Relaxed structures: Pbca HfO2(010) on Fm-3m Rb2TeCl6(100)

2 cells of HfO2(010) on 1 of Rb2TeCl6(100), with [101] along [011]; the film is strained by +0.7% and −2.7% in the plane and +1.1% along its normal. The learned potential PET-MAD placed the film on the substrate, for up to three pairs of terminations. DFT then relaxed up to 6 Å on each side of the interface, with the rest of the substrate held and the rest of the film rigid, and the same atoms of each slab alone.

The interface (24 Cl, 32 Hf, 64 O, 8 Rb and 4 Te atoms), relaxed in r2SCAN+rVV10:
132
Lattice="7.1728 0 0 0 7.1728 0 0 0 56" pbc="T T F"
Cl 3.582 3.591 7.217
Rb 3.583 0.004 7.816
Te 3.588 3.587 9.813
Cl 1.797 1.772 9.913
Cl 5.373 1.769 9.914
Cl 1.802 5.398 9.918
Cl 5.374 5.399 9.914
Rb 0.004 3.582 12.396
Cl 3.589 3.584 12.35
Cl 0 7.171 12.435
Rb 3.587 7.17 12.483
Te 0 0 14.987
Cl 1.796 1.796 14.987
Cl 5.376 1.796 14.987
Cl 1.796 5.376 14.987
Cl 5.376 5.376 14.987
Cl 0 0 17.527
Rb 3.586 0 17.523
Rb 0 3.586 17.523
Cl 3.586 3.586 17.518
Cl 1.79 1.79 20.059
Cl 5.383 1.79 20.059
Te 3.586 3.586 20.059
Cl 1.79 5.383 20.059
Cl 5.383 5.383 20.059
Rb 0.001 3.596 22.584
Cl 3.592 3.604 22.586
Rb 3.594 7.161 22.648
Cl 0.007 7.147 22.765
Cl 1.794 1.784 24.946
Cl 5.4 1.777 24.944
Cl 1.792 5.418 25.016
Cl 5.393 5.429 25.036
Te 0.018 0.028 25.203
Rb 7.149 3.555 27.08
Cl 0.069 0.502 28.191
O 3.542 1.358 29.189
O 5.668 2.823 29.207
O 0.121 4.881 29.371
O 2.618 6.029 29.382
Hf 2.071 0.574 30.202
Hf 5.231 1.155 30.194
Hf 5.705 4.308 30.47
Hf 1.732 4.639 30.466
O 0.118 0.813 31.203
O 1.813 2.667 31.168
O 5.401 6.31 31.154
O 3.737 4.362 31.287
O 3.636 0.813 31.674
O 5.438 2.597 31.733
O 1.812 6.233 31.783
O 0.072 4.402 31.863
Hf 0.211 2.456 32.642
Hf 3.501 2.728 32.646
Hf 3.782 6.093 32.633
Hf 7.071 6.4 32.643
O 6.34 0.867 33.608
O 1.875 1.729 33.588
O 2.742 4.428 33.591
O 5.445 5.352 33.588
O 4.529 2.642 34.405
O 0.055 3.494 34.43
O 0.94 6.234 34.411
O 3.654 7.123 34.395
Hf 1.958 0.703 35.355
Hf 5.3 0.953 35.355
Hf 5.544 4.29 35.355
Hf 1.713 4.539 35.355
O 0.028 0.887 36.293
O 1.897 2.607 36.292
O 3.615 4.473 36.293
O 5.483 6.194 36.292
O 3.606 0.878 36.748
O 5.474 2.599 36.749
O 0.02 4.464 36.748
O 1.888 6.185 36.749
Hf 0.204 2.535 37.685
Hf 3.545 2.78 37.687
Hf 3.79 6.121 37.685
Hf 7.131 6.366 37.687
O 0.964 0.844 38.635
O 1.85 3.546 38.631
O 4.551 4.431 38.635
O 5.436 7.132 38.631
O 3.643 1.75 39.446
O 6.344 2.636 39.443
O 0.056 5.337 39.446
O 2.757 6.223 39.443
Hf 1.998 0.741 40.392
Hf 5.34 0.99 40.39
Hf 5.584 4.327 40.392
Hf 1.754 4.576 40.39
O 0.095 0.803 41.328
O 1.813 2.672 41.329
O 3.682 4.39 41.328
O 5.399 6.258 41.329
O 3.69 0.814 41.785
O 5.41 2.682 41.785
O 0.104 4.401 41.785
O 1.824 6.269 41.785
Hf 0.166 2.498 42.722
Hf 3.506 2.744 42.721
Hf 3.752 6.084 42.722
Hf 7.093 6.33 42.721
O 6.327 0.855 43.673
O 1.863 1.734 43.675
O 2.74 4.441 43.673
O 5.45 5.32 43.675
O 4.559 2.658 44.485
O 0.08 3.55 44.486
O 0.972 6.245 44.485
O 3.667 7.137 44.486
Hf 2.005 0.687 45.441
Hf 5.282 0.996 45.441
Hf 5.591 4.274 45.441
Hf 1.696 4.582 45.441
O 0.031 0.826 46.305
O 1.836 2.61 46.304
O 3.618 4.412 46.305
O 5.422 6.196 46.304
O 3.61 0.94 46.897
O 5.533 2.6 46.898
O 0.023 4.526 46.897
O 1.946 6.187 46.898
Hf 0.353 2.481 47.733
Hf 3.49 2.933 47.734
Hf 3.94 6.068 47.733
Hf 7.076 6.519 47.734
O 1.83 3.308 48.749
O 5.416 6.894 48.749
O 0.724 0.825 48.753
O 4.31 4.412 48.753

The strained slab of Pbca HfO2(010) alone (32 Hf and 64 O atoms), relaxed in r2SCAN+rVV10:
96
Lattice="7.1728 0 0 0 7.1728 0 0 0 33.6" pbc="T T F"
O 3.624 1.558 7.12
O 6.15 2.618 7.12
O 0.038 5.145 7.12
O 2.564 6.205 7.12
Hf 2.146 0.69 8.106
Hf 5.282 1.14 8.105
Hf 5.732 4.276 8.106
Hf 1.696 4.726 8.106
O 0.157 0.809 8.959
O 1.815 2.737 8.959
O 3.743 4.396 8.959
O 5.401 6.324 8.959
O 3.631 0.819 9.542
O 5.411 2.626 9.542
O 0.045 4.405 9.542
O 1.825 6.212 9.542
Hf 0.21 2.488 10.402
Hf 3.493 2.791 10.402
Hf 3.797 6.074 10.402
Hf 7.08 6.377 10.402
O 6.351 0.867 11.357
O 1.873 1.758 11.357
O 2.764 4.453 11.357
O 5.459 5.344 11.357
O 4.531 2.65 12.173
O 0.07 3.525 12.173
O 0.945 6.236 12.173
O 3.656 7.111 12.173
Hf 1.963 0.71 13.117
Hf 5.305 0.96 13.117
Hf 5.55 4.297 13.117
Hf 1.718 4.546 13.117
O 0.034 0.894 14.055
O 1.902 2.614 14.054
O 3.62 4.48 14.055
O 5.489 6.201 14.054
O 3.612 0.885 14.51
O 5.479 2.606 14.511
O 0.025 4.471 14.51
O 1.893 6.192 14.511
Hf 0.209 2.542 15.447
Hf 3.55 2.787 15.449
Hf 3.796 6.128 15.447
Hf 7.137 6.373 15.449
O 0.969 0.851 16.397
O 1.855 3.553 16.393
O 4.556 4.438 16.397
O 5.442 7.139 16.393
O 3.648 1.757 17.208
O 6.349 2.643 17.205
O 0.061 5.344 17.208
O 2.763 6.23 17.205
Hf 2.003 0.748 18.154
Hf 5.346 0.997 18.152
Hf 5.59 4.334 18.154
Hf 1.759 4.583 18.152
O 0.101 0.81 19.09
O 1.818 2.679 19.09
O 3.687 4.397 19.09
O 5.405 6.266 19.09
O 3.696 0.821 19.547
O 5.416 2.689 19.547
O 0.109 4.408 19.547
O 1.829 6.276 19.547
Hf 0.171 2.505 20.484
Hf 3.512 2.751 20.482
Hf 3.758 6.091 20.484
Hf 7.098 6.337 20.482
O 6.332 0.862 21.435
O 1.869 1.741 21.437
O 2.746 4.448 21.435
O 5.455 5.327 21.437
O 4.564 2.665 22.247
O 0.086 3.557 22.247
O 0.978 6.252 22.247
O 3.672 7.144 22.247
Hf 2.01 0.694 23.203
Hf 5.288 1.003 23.203
Hf 5.596 4.281 23.203
Hf 1.701 4.589 23.203
O 0.036 0.833 24.067
O 1.841 2.617 24.066
O 3.623 4.419 24.067
O 5.427 6.203 24.066
O 3.615 0.947 24.659
O 5.538 2.607 24.66
O 0.029 4.533 24.659
O 1.952 6.194 24.66
Hf 0.359 2.488 25.494
Hf 3.495 2.939 25.496
Hf 3.945 6.075 25.494
Hf 7.081 6.526 25.496
O 0.729 0.832 26.515
O 1.835 3.315 26.511
O 4.316 4.418 26.515
O 5.421 6.901 26.511
